Relaxed surfaces of BiTi11N11 (P4/nmm)

Miller indices refer to the conventional cell with roughly a = 3.0 Å, c = 54.0 Å. A slab's termination, or an adsorbate's site, needn't be the most stable one. Unless it was free, the lattice is the bulk crystal's, which may come from another functional.

A (001) slab (2 Bi, 22 N and 22 Ti atoms), relaxed in r2SCAN:
46
Lattice="2.9922 0 0 0 2.9922 0 0 0 65.3115" pbc="T T F"
Bi 2.244 2.244 7.351
N 0.748 0.748 10.45
Ti 2.244 2.244 10.442
Ti 0.748 0.748 12.535
N 2.244 2.244 12.516
N 0.748 0.748 14.67
Ti 2.244 2.244 14.655
Ti 0.748 0.748 16.788
N 2.244 2.244 16.769
N 0.748 0.748 18.899
Ti 2.244 2.244 18.887
Ti 0.748 0.748 21.008
N 2.244 2.244 21.013
N 0.748 0.748 23.125
Ti 2.244 2.244 23.135
Ti 0.748 0.748 25.242
N 2.244 2.244 25.249
N 0.748 0.748 27.362
Ti 2.244 2.244 27.365
Ti 0.748 0.748 29.482
N 2.244 2.244 29.479
N 0.748 0.748 31.6
Ti 2.244 2.244 31.593
Ti 0.748 0.748 33.718
N 2.244 2.244 33.712
N 0.748 0.748 35.832
Ti 2.244 2.244 35.83
Ti 0.748 0.748 37.946
N 2.244 2.244 37.95
N 0.748 0.748 40.062
Ti 2.244 2.244 40.07
Ti 0.748 0.748 42.176
N 2.244 2.244 42.186
N 0.748 0.748 44.298
Ti 2.244 2.244 44.303
Ti 0.748 0.748 46.424
N 2.244 2.244 46.412
N 0.748 0.748 48.543
Ti 2.244 2.244 48.523
N 2.244 2.244 50.642
Ti 0.748 0.748 50.656
N 0.748 0.748 52.795
Ti 2.244 2.244 52.777
Ti 0.748 0.748 54.869
N 2.244 2.244 54.862
Bi 0.748 0.748 57.96
